Relaxed structures from a DFT study of SiC (F-43m); in shear on (111) along [11-2]

They can include metastable forms, forms that only their symmetry keeps from distorting, and reference structures, such as a clean host or a free molecule. Many lattices were held, and may come from another functional.

The crystal (SiC), relaxed in r2SCAN with its shear strain held at 1.4% and its other strains free:
{"group": "Cm", "cell": {"a": 5.31, "b": 3.085, "c": 3.098, "beta": 125.54}, "sites": [["C", "2a", 0.2502, 0.5, 0.2504], ["Si", "2a", 0.4998, 0.5, 0.9996]]}

The crystal (SiC), relaxed in r2SCAN with its shear strain held at 3.5% and its other strains free:
{"group": "Cm", "cell": {"a": 5.276, "b": 3.094, "c": 3.126, "beta": 125.98}, "sites": [["C", "2a", 0.2505, 0.5, 0.2508], ["Si", "2a", 0.4995, 0.5, 0.9992]]}

The crystal (SiC), relaxed in r2SCAN with its shear strain held at 7% and its other strains free:
{"group": "Cm", "cell": {"a": 5.224, "b": 3.11, "c": 3.173, "beta": 126.84}, "sites": [["C", "2a", 0.2509, 0.5, 0.2515], ["Si", "2a", 0.4991, 0.5, 0.9985]]}

The crystal (SiC), relaxed in r2SCAN with its shear strain held at 10.5% and its other strains free:
{"group": "Cm", "cell": {"a": 5.177, "b": 3.126, "c": 3.22, "beta": 127.76}, "sites": [["C", "2a", 0.2514, 0.5, 0.2521], ["Si", "2a", 0.4985, 0.5, 0.9979]]}

The crystal (SiC), relaxed in r2SCAN with its shear strain held at 14% and its other strains free:
{"group": "Cm", "cell": {"a": 5.136, "b": 3.142, "c": 3.268, "beta": 128.79}, "sites": [["C", "2a", 0.252, 0.5, 0.2525], ["Si", "2a", 0.498, 0.5, 0.9975]]}

The crystal (SiC), relaxed in r2SCAN with its shear strain held at 17.5% and its other strains free:
{"group": "Cm", "cell": {"a": 5.099, "b": 3.158, "c": 3.315, "beta": 129.86}, "sites": [["C", "2a", 0.2526, 0.5, 0.253], ["Si", "2a", 0.4974, 0.5, 0.997]]}

The crystal (SiC), relaxed in r2SCAN with its shear strain held at 21% and its other strains free:
{"group": "Cm", "cell": {"a": 5.067, "b": 3.173, "c": 3.363, "beta": 130.97}, "sites": [["C", "2a", 0.2533, 0.5, 0.2536], ["Si", "2a", 0.4967, 0.5, 0.9964]]}

The crystal (SiC), relaxed in r2SCAN with its shear strain held at 24.5% and its other strains free:
{"group": "Cm", "cell": {"a": 5.04, "b": 3.186, "c": 3.411, "beta": 132.11}, "sites": [["C", "2a", 0.2541, 0.5, 0.2544], ["Si", "2a", 0.4959, 0.5, 0.9956]]}

The crystal (SiC), relaxed in r2SCAN with its shear strain held at 28% and its other strains free:
{"group": "Cm", "cell": {"a": 5.019, "b": 3.196, "c": 3.46, "beta": 133.27}, "sites": [["C", "2a", 0.2553, 0.5, 0.2554], ["Si", "2a", 0.4947, 0.5, 0.9946]]}

The crystal (SiC), relaxed in r2SCAN with its shear strain held at 31.5% and its other strains free:
{"group": "Cm", "cell": {"a": 5.006, "b": 3.202, "c": 3.512, "beta": 134.44}, "sites": [["C", "2a", 0.2569, 0.5, 0.2569], ["Si", "2a", 0.4931, 0.5, 0.9931]]}

The crystal (SiC), relaxed in r2SCAN with its shear strain held at 35% and its other strains free:
{"group": "Cm", "cell": {"a": 4.988, "b": 3.204, "c": 3.497, "beta": 134.37}, "sites": [["C", "2a", 0.5, 0, 0.741], ["Si", "2a", 0, 0, 0.009]]}

The crystal (SiC), relaxed in r2SCAN with its shear strain held at 38.5% and its other strains free:
{"group": "Cm", "cell": {"a": 4.964, "b": 3.201, "c": 3.422, "beta": 133.17}, "sites": [["C", "2a", 0.4999, 0, 0.7382], ["Si", "2a", 0.0001, 0, 0.0118]]}

The crystal (SiC), relaxed in r2SCAN with its shear strain held at 42% and its other strains free:
{"group": "Cm", "cell": {"a": 4.942, "b": 3.197, "c": 3.349, "beta": 131.96}, "sites": [["C", "2a", 0.4998, 0, 0.7348], ["Si", "2a", 0.0002, 0, 0.0152]]}

The crystal (SiC), relaxed in r2SCAN with its shear strain held at 49% and its other strains free:
{"group": "Cm", "cell": {"a": 4.912, "b": 3.165, "c": 3.207, "beta": 129.56}, "sites": [["C", "2a", 0.4997, 0, 0.7238], ["Si", "2a", 0.0003, 0, 0.0262]]}

The crystal (SiC), relaxed in r2SCAN with its shear strain held at 45.5% and its other strains free:
{"group": "Cm", "cell": {"a": 4.926, "b": 3.183, "c": 3.278, "beta": 130.76}, "sites": [["C", "2a", 0.4997, 0, 0.7297], ["Si", "2a", 0.0003, 0, 0.0203]]}

The crystal (SiC), relaxed in r2SCAN with its shear strain held at 52.5% and its other strains free:
{"group": "Cm", "cell": {"a": 4.903, "b": 3.126, "c": 3.133, "beta": 128.46}, "sites": [["C", "2a", 0.4997, 0, 0.7132], ["Si", "2a", 0.0003, 0, 0.0368]]}

The crystal (SiC), relaxed in PBEsol with its shear strain held at 1.4% and its other strains free:
{"group": "Cm", "cell": {"a": 5.315, "b": 3.088, "c": 3.101, "beta": 125.54}, "sites": [["C", "2a", 0.2502, 0.5, 0.2504], ["Si", "2a", 0.4998, 0.5, 0.9996]]}

The crystal (SiC), relaxed in PBEsol with its shear strain held at 3.5% and its other strains free:
{"group": "Cm", "cell": {"a": 5.281, "b": 3.098, "c": 3.129, "beta": 125.99}, "sites": [["C", "2a", 0.2505, 0.5, 0.2509], ["Si", "2a", 0.4995, 0.5, 0.9991]]}

The crystal (SiC), relaxed in PBEsol with its shear strain held at 7% and its other strains free:
{"group": "Cm", "cell": {"a": 5.228, "b": 3.114, "c": 3.175, "beta": 126.84}, "sites": [["C", "2a", 0.2511, 0.5, 0.2517], ["Si", "2a", 0.4989, 0.5, 0.9983]]}

The crystal (SiC), relaxed in PBEsol with its shear strain held at 10.5% and its other strains free:
{"group": "Cm", "cell": {"a": 5.181, "b": 3.131, "c": 3.222, "beta": 127.79}, "sites": [["C", "2a", 0.2516, 0.5, 0.2523], ["Si", "2a", 0.4984, 0.5, 0.9977]]}

The crystal (SiC), relaxed in PBEsol with its shear strain held at 14% and its other strains free:
{"group": "Cm", "cell": {"a": 5.139, "b": 3.148, "c": 3.269, "beta": 128.82}, "sites": [["C", "2a", 0.2523, 0.5, 0.2529], ["Si", "2a", 0.4977, 0.5, 0.9971]]}

The crystal (SiC), relaxed in PBEsol with its shear strain held at 17.5% and its other strains free:
{"group": "Cm", "cell": {"a": 5.1, "b": 3.165, "c": 3.315, "beta": 129.89}, "sites": [["C", "2a", 0.253, 0.5, 0.2535], ["Si", "2a", 0.497, 0.5, 0.9965]]}

The crystal (SiC), relaxed in PBEsol with its shear strain held at 21% and its other strains free:
{"group": "Cm", "cell": {"a": 5.066, "b": 3.18, "c": 3.362, "beta": 131.01}, "sites": [["C", "2a", 0.2538, 0.5, 0.2543], ["Si", "2a", 0.4962, 0.5, 0.9957]]}

The crystal (SiC), relaxed in PBEsol with its shear strain held at 24.5% and its other strains free:
{"group": "Cm", "cell": {"a": 5.038, "b": 3.192, "c": 3.409, "beta": 132.15}, "sites": [["C", "2a", 0.255, 0.5, 0.2553], ["Si", "2a", 0.495, 0.5, 0.9947]]}

The crystal (SiC), relaxed in PBEsol with its shear strain held at 28% and its other strains free:
{"group": "Cm", "cell": {"a": 5.016, "b": 3.201, "c": 3.458, "beta": 133.3}, "sites": [["C", "2a", 0.2565, 0.5, 0.2568], ["Si", "2a", 0.4935, 0.5, 0.9932]]}

The crystal (SiC), relaxed in PBEsol with its shear strain held at 31.5% and its other strains free:
{"group": "Cm", "cell": {"a": 5.001, "b": 3.205, "c": 3.509, "beta": 134.47}, "sites": [["C", "2a", 0.2586, 0.5, 0.2587], ["Si", "2a", 0.4914, 0.5, 0.9913]]}

The crystal (SiC), relaxed in PBEsol with its shear strain held at 35% and its other strains free:
{"group": "Cm", "cell": {"a": 4.979, "b": 3.206, "c": 3.489, "beta": 134.35}, "sites": [["C", "2a", 0.4999, 0, 0.7387], ["Si", "2a", 0.0001, 0, 0.0113]]}

The crystal (SiC), relaxed in PBEsol with its shear strain held at 38.5% and its other strains free:
{"group": "Cm", "cell": {"a": 4.953, "b": 3.203, "c": 3.411, "beta": 133.15}, "sites": [["C", "2a", 0.4997, 0, 0.7351], ["Si", "2a", 0.0003, 0, 0.0149]]}

The crystal (SiC), relaxed in PBEsol with its shear strain held at 45.5% and its other strains free:
{"group": "Cm", "cell": {"a": 4.911, "b": 3.183, "c": 3.26, "beta": 130.77}, "sites": [["C", "2a", 0.4993, 0, 0.7247], ["Si", "2a", 0.0007, 0, 0.0253]]}

The crystal (SiC), relaxed in PBEsol with its shear strain held at 49% and its other strains free:
{"group": "Cm", "cell": {"a": 4.899, "b": 3.158, "c": 3.187, "beta": 129.63}, "sites": [["C", "2a", 0.4992, 0, 0.7166], ["Si", "2a", 0.0008, 0, 0.0334]]}

The crystal (SiC), relaxed in PBEsol with its shear strain held at 42% and its other strains free:
{"group": "Cm", "cell": {"a": 4.931, "b": 3.195, "c": 3.336, "beta": 131.96}, "sites": [["C", "2a", 0.4995, 0, 0.7303], ["Si", "2a", 0.0005, 0, 0.0197]]}

The crystal (SiC), relaxed in RPBE with the lattice free:
{"group": "F-43m", "cell": {"a": 4.399}, "sites": [["C", "4c", 0.25, 0.25, 0.25], ["Si", "4a", 0, 0, 0]]}

The crystal (SiC), relaxed in RPBE with its shear strain held at 1.4% and its other strains free:
{"group": "Cm", "cell": {"a": 5.363, "b": 3.116, "c": 3.129, "beta": 125.54}, "sites": [["C", "2a", 0.2502, 0.5, 0.2504], ["Si", "2a", 0.4998, 0.5, 0.9996]]}

The crystal (SiC), relaxed in RPBE with its shear strain held at 3.5% and its other strains free:
{"group": "Cm", "cell": {"a": 5.329, "b": 3.125, "c": 3.157, "beta": 125.98}, "sites": [["C", "2a", 0.2505, 0.5, 0.2508], ["Si", "2a", 0.4995, 0.5, 0.9992]]}

The crystal (SiC), relaxed in RPBE with its shear strain held at 7% and its other strains free:
{"group": "Cm", "cell": {"a": 5.276, "b": 3.14, "c": 3.205, "beta": 126.82}, "sites": [["C", "2a", 0.251, 0.5, 0.2515], ["Si", "2a", 0.499, 0.5, 0.9985]]}

The crystal (SiC), relaxed in RPBE with its shear strain held at 10.5% and its other strains free:
{"group": "Cm", "cell": {"a": 5.229, "b": 3.156, "c": 3.253, "beta": 127.76}, "sites": [["C", "2a", 0.2515, 0.5, 0.2521], ["Si", "2a", 0.4985, 0.5, 0.9979]]}

The crystal (SiC), relaxed in RPBE with its shear strain held at 14% and its other strains free:
{"group": "Cm", "cell": {"a": 5.188, "b": 3.173, "c": 3.301, "beta": 128.79}, "sites": [["C", "2a", 0.252, 0.5, 0.2526], ["Si", "2a", 0.498, 0.5, 0.9974]]}

The crystal (SiC), relaxed in RPBE with its shear strain held at 17.5% and its other strains free:
{"group": "Cm", "cell": {"a": 5.15, "b": 3.189, "c": 3.348, "beta": 129.86}, "sites": [["C", "2a", 0.2527, 0.5, 0.2532], ["Si", "2a", 0.4973, 0.5, 0.9968]]}

The crystal (SiC), relaxed in RPBE with its shear strain held at 21% and its other strains free:
{"group": "Cm", "cell": {"a": 5.117, "b": 3.204, "c": 3.396, "beta": 130.97}, "sites": [["C", "2a", 0.2534, 0.5, 0.2538], ["Si", "2a", 0.4966, 0.5, 0.9962]]}

The crystal (SiC), relaxed in RPBE with its shear strain held at 24.5% and its other strains free:
{"group": "Cm", "cell": {"a": 5.089, "b": 3.216, "c": 3.444, "beta": 132.11}, "sites": [["C", "2a", 0.2544, 0.5, 0.2547], ["Si", "2a", 0.4956, 0.5, 0.9953]]}

The crystal (SiC), relaxed in RPBE with its shear strain held at 28% and its other strains free:
{"group": "Cm", "cell": {"a": 5.068, "b": 3.225, "c": 3.494, "beta": 133.28}, "sites": [["C", "2a", 0.2558, 0.5, 0.256], ["Si", "2a", 0.4942, 0.5, 0.994]]}

The crystal (SiC), relaxed in RPBE with its shear strain held at 31.5% and its other strains free:
{"group": "Cm", "cell": {"a": 5.054, "b": 3.23, "c": 3.546, "beta": 134.45}, "sites": [["C", "2a", 0.2576, 0.5, 0.2577], ["Si", "2a", 0.4924, 0.5, 0.9923]]}

The crystal (SiC), relaxed in RPBE with its shear strain held at 35% and its other strains free:
{"group": "Cm", "cell": {"a": 5.034, "b": 3.231, "c": 3.528, "beta": 134.36}, "sites": [["C", "2a", 0.5, 0, 0.74], ["Si", "2a", 0, 0, 0.01]]}

The crystal (SiC), relaxed in RPBE with its shear strain held at 38.5% and its other strains free:
{"group": "Cm", "cell": {"a": 5.006, "b": 3.23, "c": 3.45, "beta": 133.16}, "sites": [["C", "2a", 0.4998, 0, 0.7369], ["Si", "2a", 0.0002, 0, 0.0131]]}

The crystal (SiC), relaxed in RPBE with its shear strain held at 49% and its other strains free:
{"group": "Cm", "cell": {"a": 4.947, "b": 3.196, "c": 3.224, "beta": 129.56}, "sites": [["C", "2a", 0.4993, 0, 0.7211], ["Si", "2a", 0.0007, 0, 0.0289]]}

The crystal (SiC), relaxed in RPBE with its shear strain held at 45.5% and its other strains free:
{"group": "Cm", "cell": {"a": 4.962, "b": 3.213, "c": 3.299, "beta": 130.74}, "sites": [["C", "2a", 0.4992, 0, 0.7275], ["Si", "2a", 0.0008, 0, 0.0225]]}

The crystal (SiC), relaxed in RPBE with its shear strain held at 42% and its other strains free:
{"group": "Cm", "cell": {"a": 4.983, "b": 3.223, "c": 3.374, "beta": 131.95}, "sites": [["C", "2a", 0.4995, 0, 0.7326], ["Si", "2a", 0.0005, 0, 0.0174]]}
